Relaxed structures from a DFT study of interstitial Fe at the 90° Shockley partial in Si (Fd-3m)

They can include metastable forms and reference structures, such as a clean host or a free molecule. Learned potentials proposed many of the starting structures, and made any amorphous part.

The defect in the dipole's cell (FeSi576, charge -1, net moment 2.9 μB), relaxed in r2SCAN:
577
Lattice="18.8602 -18.9094 0.0129 21.0645 18.9094 -0.0214 0 0 15.3992" pbc="T T T"
Si 19.64 -16.149 0.019
Si 21.829 -15.347 0.02
Si 15.068 -12.997 0.015
Si 21.737 -12.99 0.014
Si 17.289 -12.203 0.017
Si 23.922 -12.159 0.012
Si 10.548 -9.865 0.017
Si 17.258 -9.838 0.013
Si 23.896 -9.817 0.008
Si 19.483 -9.052 0.012
Si 19.513 -6.692 0.011
Si 8.262 -5.881 0.01
Si 15.066 -5.898 0.006
Si 21.739 -5.9 0.008
Si 28.333 -5.931 0.021
Si 28.383 -3.59 0.031
Si 15.167 -3.534 0.005
Si 21.842 -3.542 0.009
Si 3.68 -2.756 0.021
Si 17.437 -2.757 0.005
Si 24.075 -2.749 0.001
Si 17.744 -0.41 0.013
Si 1.081 0.397 0.03
Si 19.978 0.4 -0.006
Si 20.27 2.747 0.006
Si 34.01 2.709 0.015
Si 7.343 2.792 0.001
Si 13.752 2.892 0.017
Si 29.327 3.436 0.048
Si 22.516 3.548 0.006
Si 36.221 3.548 0.006
Si 15.963 3.601 0.007
Si 29.361 5.832 0.023
Si 16.023 5.937 0.009
Si 22.625 5.905 0.004
Si 31.607 6.644 0
Si 18.234 6.709 0.003
Si 24.867 6.682 0.007
Si 24.898 9.049 0.004
Si 11.632 9.058 -0.01
Si 18.252 9.056 0.005
Si 13.848 9.786 0.029
Si 20.46 9.849 -0.001
Si 27.132 9.832 0.015
Si 13.836 12.102 0.046
Si 20.422 12.204 -0.004
Si 27.107 12.207 0.002
Si 16.031 12.929 -0.011
Si 22.631 12.996 -0.005
Si 22.536 15.354 -0.007
Si 18.131 16.144 -0.009
Fe 32.664 -4.471 0.087
Si 3.349 -0.396 0.081
Si 7.633 0.429 0.072
Si 30.591 -2.84 0.15
Si 13.356 0.609 0.262
Si 31.131 -0.608 0.673
Si 11.142 0.616 1.255
Si 33.332 -0.61 1.659
Si 11.722 -3.426 1.806
Si 10.584 2.867 1.759
Si 16.321 -16.146 1.943
Si 18.523 -15.345 1.945
Si 18.421 -12.989 1.939
Si 25.026 -12.956 1.923
Si 13.893 -12.256 1.939
Si 20.628 -12.197 1.937
Si 13.89 -9.864 1.931
Si 20.594 -9.841 1.933
Si 27.187 -9.814 1.907
Si 16.128 -9.064 1.94
Si 29.405 -9.086 1.927
Si 9.431 -9.04 1.944
Si 22.802 -9.04 1.934
Si 29.403 -6.764 1.924
Si 16.163 -6.689 1.941
Si 22.828 -6.689 1.932
Si 9.437 -6.637 1.931
Si 18.407 -5.908 1.937
Si 25.043 -5.905 1.925
Si 11.686 -5.825 1.87
Si 25.131 -3.553 1.926
Si 4.836 -3.532 1.949
Si 18.513 -3.545 1.94
Si 33.759 -2.892 1.93
Si 14.057 -2.703 1.909
Si 20.76 -2.75 1.93
Si 21.045 -0.399 1.913
Si 27.603 -0.424 1.886
Si 23.312 0.395 1.864
Si 37.707 0.403 1.918
Si 23.625 2.742 1.919
Si 4.077 2.763 1.934
Si 16.978 2.753 1.937
Si 32.727 3.386 1.932
Si 19.203 3.546 1.933
Si 25.915 3.495 1.916
Si 6.229 3.61 1.905
Si 12.72 3.728 1.922
Si 32.718 5.801 1.922
Si 19.306 5.9 1.929
Si 25.992 5.871 1.922
Si 12.74 6.036 1.931
Si 14.957 6.732 1.936
Si 21.529 6.699 1.928
Si 8.344 6.772 1.862
Si 28.269 9.031 1.939
Si 21.561 9.058 1.927
Si 17.159 9.846 1.931
Si 23.785 9.848 1.926
Si 17.114 12.189 1.932
Si 23.758 12.213 1.924
Si 19.308 12.984 1.923
Si 25.982 13.011 1.927
Si 19.213 15.334 1.924
Si 21.397 16.143 1.918
Si 21.08 18.502 1.927
Si 31.594 -5.995 2.015
Si 27.349 -2.782 1.953
Si 7.06 -2.704 1.957
Si 14.537 -0.377 2.008
Si 4.48 0.416 2.001
Si 16.754 0.399 1.961
Si 30.378 2.648 2.032
Si 28.25 6.633 1.962
Si 14.962 9.06 1.956
Si 31.564 -3.666 2.109
Si 6.794 -0.338 2.107
Si 29.799 0.343 2.328
Si 11.241 -0.342 3.463
Si 34.246 0.33 3.679
Si 9.473 3.685 3.694
Si 26.087 -9.066 3.839
Si 12.774 -9.032 3.847
Si 26.09 -6.737 3.849
Si 12.792 -6.634 3.825
Si 28.307 -6.036 3.849
Si 24.065 -2.755 3.847
Si 10.662 -2.648 3.754
Si 24.286 -0.402 3.824
Si 36.561 -0.42 3.785
Si 1.102 0.405 3.848
Si 26.502 0.375 3.777
Si 33.981 2.699 3.828
Si 13.695 2.78 3.828
Si 22.529 3.543 3.845
Si 36.205 3.529 3.837
Si 22.636 5.905 3.848
Si 9.453 6.01 3.764
Si 24.88 6.687 3.844
Si 24.915 9.062 3.846
Si 20.416 12.194 3.848
Si 27.149 12.254 3.847
Si 22.623 12.986 3.847
Si 22.52 15.342 3.843
Si 18.1 16.142 3.841
Si 19.647 -16.146 3.87
Si 21.833 -15.341 3.871
Si 15.06 -13.014 3.859
Si 21.733 -12.99 3.863
Si 17.284 -12.216 3.862
Si 23.926 -12.192 3.857
Si 10.547 -9.871 3.864
Si 17.258 -9.851 3.859
Si 23.887 -9.848 3.855
Si 19.482 -9.061 3.858
Si 19.514 -6.701 3.857
Si 15.051 -5.872 3.864
Si 21.738 -5.903 3.855
Si 8.324 -5.802 3.864
Si 28.32 -3.729 3.86
Si 34.809 -3.62 3.882
Si 15.127 -3.497 3.87
Si 21.84 -3.548 3.851
Si 8.314 -3.387 3.855
Si 3.656 -2.765 3.865
Si 17.416 -2.744 3.866
Si 3.335 -0.404 3.871
Si 17.728 -0.397 3.922
Si 13.439 0.423 3.9
Si 19.995 0.397 3.872
Si 20.282 2.747 3.855
Si 26.985 2.701 3.877
Si 7.299 2.895 3.857
Si 15.913 3.549 3.858
Si 29.356 5.824 3.917
Si 16.002 5.901 3.861
Si 31.606 6.636 3.856
Si 18.217 6.685 3.853
Si 11.646 6.775 3.851
Si 18.243 9.036 3.851
Si 11.639 9.096 3.858
Si 13.856 9.824 3.877
Si 20.45 9.838 3.853
Si 27.153 9.863 3.855
Si 13.844 12.149 3.9
Si 16.023 12.952 3.866
Si 30.448 -2.855 4.038
Si 29.32 3.425 3.98
Si 7.707 0.604 4.124
Si 29.893 -0.604 4.54
Si 9.913 0.608 5.123
Si 27.68 -0.607 5.527
Si 10.451 2.853 5.627
Si 11.713 -3.435 5.739
Si 33.408 -0.433 5.716
Si 37.692 0.393 5.706
Si 8.358 6.75 5.714
Si 21.1 18.51 5.744
Si 16.296 -16.157 5.787
Si 18.505 -15.357 5.793
Si 18.41 -12.999 5.79
Si 25.024 -12.942 5.796
Si 13.936 -12.209 5.784
Si 20.619 -12.207 5.789
Si 20.583 -9.852 5.786
Si 13.911 -9.834 5.771
Si 27.193 -9.825 5.759
Si 16.145 -9.051 5.782
Si 22.791 -9.057 5.78
Si 29.399 -9.063 5.793
Si 9.43 -9.046 5.79
Si 16.176 -6.684 5.778
Si 22.811 -6.711 5.781
Si 29.395 -6.74 5.799
Si 9.436 -6.646 5.786
Si 31.601 -6.001 5.837
Si 18.418 -5.907 5.781
Si 25.022 -5.939 5.774
Si 11.681 -5.832 5.763
Si 25.079 -3.603 5.778
Si 4.821 -3.549 5.781
Si 18.526 -3.55 5.779
Si 27.289 -2.892 5.767
Si 20.772 -2.75 5.778
Si 33.7 -2.796 5.785
Si 7.03 -2.707 5.771
Si 14.019 -2.697 5.818
Si 21.063 -0.403 5.791
Si 4.32 0.409 5.823
Si 16.595 0.405 5.845
Si 23.297 0.407 5.772
Si 16.967 2.745 5.785
Si 4.081 2.774 5.783
Si 23.605 2.754 5.78
Si 19.2 3.538 5.777
Si 25.874 3.532 5.78
Si 32.854 3.505 5.787
Si 6.238 3.632 5.801
Si 12.666 3.583 5.754
Si 12.708 5.929 5.761
Si 19.305 5.896 5.777
Si 25.976 5.896 5.78
Si 32.781 5.879 5.775
Si 14.921 6.695 5.783
Si 21.531 6.69 5.774
Si 28.229 6.668 5.81
Si 14.938 9.036 5.797
Si 21.561 9.049 5.774
Si 28.261 9.052 5.787
Si 17.148 9.814 5.777
Si 23.786 9.836 5.773
Si 17.123 12.155 5.775
Si 23.754 12.201 5.769
Si 19.307 12.987 5.772
Si 25.975 12.996 5.771
Si 19.212 15.344 5.767
Si 21.401 16.147 5.767
Si 31.574 -3.678 5.898
Si 6.53 -0.372 5.884
Si 14.274 -0.337 5.946
Si 30.63 2.681 5.891
Si 31.224 0.373 6.182
Si 9.819 -0.371 7.31
Si 26.763 0.337 7.542
Si 10.413 -2.68 7.596
Si 24.443 -0.408 7.641
Si 34.511 0.369 7.605
Si 9.469 3.677 7.587
Si 9.444 6 7.641
Si 19.64 -16.149 7.719
Si 21.828 -15.347 7.719
Si 15.068 -12.998 7.715
Si 21.737 -12.99 7.714
Si 17.289 -12.204 7.717
Si 23.922 -12.159 7.712
Si 10.548 -9.866 7.717
Si 17.257 -9.839 7.713
Si 23.895 -9.817 7.708
Si 12.782 -9.053 7.698
Si 19.482 -9.053 7.711
Si 26.104 -9.035 7.685
Si 12.813 -6.669 7.675
Si 19.513 -6.693 7.711
Si 26.122 -6.695 7.699
Si 8.263 -5.881 7.71
Si 15.066 -5.899 7.705
Si 21.739 -5.9 7.708
Si 28.337 -5.929 7.72
Si 28.375 -3.583 7.729
Si 34.804 -3.636 7.684
Si 8.189 -3.507 7.698
Si 15.167 -3.534 7.705
Si 21.841 -3.542 7.708
Si 3.68 -2.756 7.72
Si 17.437 -2.757 7.705
Si 24.074 -2.749 7.699
Si 17.744 -0.41 7.713
Si 36.721 -0.412 7.664
Si 1.08 0.397 7.73
Si 19.978 0.399 7.694
Si 20.27 2.747 7.706
Si 27.022 2.697 7.667
Si 34.011 2.704 7.715
Si 7.343 2.793 7.701
Si 13.752 2.892 7.716
Si 29.328 3.435 7.747
Si 22.516 3.547 7.705
Si 36.221 3.546 7.706
Si 15.963 3.602 7.706
Si 29.361 5.832 7.722
Si 16.022 5.938 7.707
Si 22.626 5.904 7.704
Si 31.607 6.643 7.7
Si 11.65 6.74 7.682
Si 18.234 6.707 7.702
Si 24.867 6.682 7.707
Si 24.898 9.049 7.703
Si 11.644 9.063 7.689
Si 18.253 9.053 7.704
Si 13.851 9.824 7.723
Si 20.46 9.849 7.698
Si 27.132 9.832 7.714
Si 20.425 12.205 7.696
Si 27.107 12.208 7.701
Si 16.02 12.939 7.688
Si 22.634 12.996 7.695
Si 22.536 15.355 7.693
Si 18.101 16.132 7.69
Si 3.348 -0.396 7.781
Si 7.633 0.43 7.771
Si 13.825 12.157 7.753
Si 30.59 -2.852 7.855
Si 13.356 0.609 7.962
Si 31.129 -0.609 8.366
Si 11.142 0.616 8.954
Si 33.334 -0.608 9.366
Si 11.722 -3.426 9.505
Si 10.585 2.868 9.459
Si 16.321 -16.148 9.643
Si 18.522 -15.346 9.645
Si 18.42 -12.989 9.639
Si 25.025 -12.957 9.622
Si 13.893 -12.256 9.638
Si 20.628 -12.197 9.637
Si 13.89 -9.864 9.63
Si 20.593 -9.842 9.633
Si 27.185 -9.817 9.606
Si 16.128 -9.064 9.639
Si 29.404 -9.094 9.625
Si 9.431 -9.04 9.643
Si 22.801 -9.04 9.634
Si 29.398 -6.774 9.632
Si 16.163 -6.689 9.641
Si 22.828 -6.69 9.632
Si 9.437 -6.637 9.63
Si 18.407 -5.908 9.637
Si 25.043 -5.906 9.625
Si 11.686 -5.825 9.569
Si 25.127 -3.554 9.626
Si 4.836 -3.532 9.648
Si 18.513 -3.546 9.64
Si 33.744 -2.899 9.628
Si 14.057 -2.703 9.608
Si 20.76 -2.75 9.63
Si 21.045 -0.399 9.613
Si 27.601 -0.424 9.586
Si 23.311 0.395 9.564
Si 37.704 0.4 9.617
Si 23.625 2.742 9.619
Si 4.077 2.762 9.634
Si 16.978 2.753 9.636
Si 32.728 3.384 9.632
Si 19.203 3.545 9.633
Si 25.914 3.495 9.616
Si 6.229 3.61 9.605
Si 12.72 3.728 9.621
Si 32.718 5.799 9.622
Si 19.306 5.9 9.629
Si 25.992 5.871 9.622
Si 12.74 6.036 9.63
Si 14.956 6.736 9.633
Si 21.529 6.698 9.628
Si 8.343 6.769 9.561
Si 28.269 9.031 9.638
Si 14.957 9.063 9.643
Si 21.561 9.058 9.626
Si 17.157 9.844 9.628
Si 23.785 9.848 9.626
Si 17.121 12.187 9.623
Si 23.759 12.213 9.623
Si 19.312 12.988 9.621
Si 25.983 13.011 9.626
Si 19.207 15.338 9.616
Si 21.394 16.143 9.616
Si 21.078 18.502 9.627
Si 31.593 -6.015 9.718
Si 27.343 -2.781 9.653
Si 7.061 -2.704 9.656
Si 14.538 -0.376 9.708
Si 4.48 0.415 9.7
Si 16.754 0.399 9.661
Si 30.379 2.649 9.732
Si 28.25 6.633 9.66
Si 31.571 -3.691 9.783
Si 6.794 -0.337 9.807
Si 29.798 0.344 10.024
Si 11.241 -0.342 11.162
Si 34.242 0.327 11.387
Si 9.473 3.684 11.394
Si 26.086 -9.066 11.538
Si 12.774 -9.032 11.547
Si 26.089 -6.738 11.55
Si 12.792 -6.634 11.524
Si 24.064 -2.755 11.548
Si 10.662 -2.648 11.453
Si 24.286 -0.402 11.524
Si 36.558 -0.42 11.487
Si 1.102 0.405 11.546
Si 26.502 0.375 11.477
Si 33.979 2.697 11.532
Si 13.695 2.781 11.527
Si 22.529 3.543 11.545
Si 36.204 3.528 11.537
Si 22.636 5.905 11.547
Si 9.453 6.009 11.463
Si 24.88 6.687 11.544
Si 18.242 9.037 11.55
Si 24.915 9.062 11.546
Si 20.417 12.194 11.547
Si 27.149 12.254 11.547
Si 22.623 12.986 11.545
Si 22.521 15.342 11.539
Si 18.098 16.142 11.538
Si 19.647 -16.146 11.569
Si 21.833 -15.341 11.57
Si 15.059 -13.014 11.559
Si 21.733 -12.991 11.562
Si 17.284 -12.216 11.562
Si 23.926 -12.192 11.557
Si 10.547 -9.871 11.563
Si 17.257 -9.851 11.559
Si 23.887 -9.848 11.555
Si 19.482 -9.061 11.558
Si 19.514 -6.702 11.556
Si 28.306 -6.038 11.555
Si 15.051 -5.872 11.563
Si 21.737 -5.903 11.555
Si 8.324 -5.802 11.564
Si 28.311 -3.731 11.561
Si 34.807 -3.62 11.58
Si 15.127 -3.497 11.569
Si 21.839 -3.549 11.552
Si 8.314 -3.387 11.554
Si 3.657 -2.765 11.564
Si 17.416 -2.744 11.566
Si 3.335 -0.404 11.57
Si 17.728 -0.397 11.622
Si 13.439 0.423 11.6
Si 19.995 0.397 11.572
Si 20.281 2.747 11.555
Si 26.984 2.702 11.577
Si 7.299 2.894 11.556
Si 15.913 3.55 11.557
Si 29.355 5.825 11.615
Si 16.001 5.902 11.557
Si 31.605 6.635 11.555
Si 18.216 6.686 11.552
Si 11.646 6.774 11.551
Si 11.639 9.095 11.557
Si 13.858 9.817 11.574
Si 20.45 9.838 11.551
Si 27.153 9.862 11.555
Si 13.849 12.139 11.604
Si 16.023 12.952 11.554
Si 30.441 -2.855 11.699
Si 29.318 3.427 11.679
Si 7.708 0.604 11.823
Si 29.895 -0.608 12.236
Si 9.913 0.607 12.823
Si 27.681 -0.61 13.225
Si 10.451 2.852 13.327
Si 11.713 -3.436 13.438
Si 33.398 -0.436 13.427
Si 37.694 0.395 13.404
Si 8.358 6.751 13.413
Si 21.101 18.51 13.443
Si 16.297 -16.155 13.487
Si 18.505 -15.357 13.493
Si 18.41 -12.998 13.49
Si 25.024 -12.942 13.496
Si 13.935 -12.209 13.484
Si 20.62 -12.207 13.488
Si 20.583 -9.852 13.486
Si 13.911 -9.834 13.471
Si 27.193 -9.825 13.458
Si 16.145 -9.051 13.482
Si 22.791 -9.057 13.479
Si 29.399 -9.058 13.491
Si 9.43 -9.046 13.49
Si 16.176 -6.685 13.478
Si 22.809 -6.711 13.481
Si 29.399 -6.735 13.505
Si 9.436 -6.646 13.486
Si 31.609 -6.008 13.532
Si 18.418 -5.907 13.48
Si 25.02 -5.939 13.474
Si 11.681 -5.833 13.463
Si 25.08 -3.603 13.478
Si 4.82 -3.549 13.48
Si 18.526 -3.55 13.479
Si 27.291 -2.894 13.472
Si 20.772 -2.75 13.479
Si 33.704 -2.791 13.483
Si 7.03 -2.707 13.471
Si 14.019 -2.697 13.518
Si 21.063 -0.403 13.49
Si 4.32 0.409 13.522
Si 16.595 0.406 13.545
Si 23.297 0.407 13.472
Si 16.966 2.746 13.484
Si 4.081 2.774 13.483
Si 23.605 2.755 13.48
Si 19.199 3.539 13.476
Si 25.874 3.532 13.48
Si 32.85 3.506 13.487
Si 6.238 3.632 13.5
Si 12.666 3.581 13.453
Si 12.708 5.928 13.461
Si 19.304 5.898 13.476
Si 25.976 5.897 13.479
Si 32.779 5.88 13.475
Si 14.922 6.69 13.483
Si 21.53 6.69 13.473
Si 28.229 6.668 13.51
Si 14.944 9.031 13.491
Si 21.561 9.05 13.473
Si 28.26 9.052 13.487
Si 17.15 9.818 13.475
Si 23.785 9.836 13.472
Si 17.119 12.16 13.465
Si 23.753 12.201 13.468
Si 19.306 12.984 13.469
Si 25.974 12.996 13.47
Si 19.218 15.341 13.458
Si 21.405 16.147 13.465
Si 31.553 -3.665 13.556
Si 6.529 -0.372 13.583
Si 14.273 -0.337 13.646
Si 30.625 2.682 13.589
Si 31.216 0.374 13.886
Si 9.818 -0.371 15.01
Si 26.766 0.337 15.24
Si 10.413 -2.68 15.296
Si 24.446 -0.408 15.34
Si 34.509 0.374 15.304
Si 9.468 3.675 15.287
Si 9.442 5.998 15.34
Si 12.782 -9.053 15.398
Si 26.104 -9.035 15.384
Si 12.813 -6.669 15.375
Si 26.12 -6.696 15.398
Si 34.851 -3.625 15.377
Si 8.189 -3.508 15.398
Si 36.72 -0.404 15.364
Si 27.022 2.697 15.367
Si 11.648 6.736 15.382
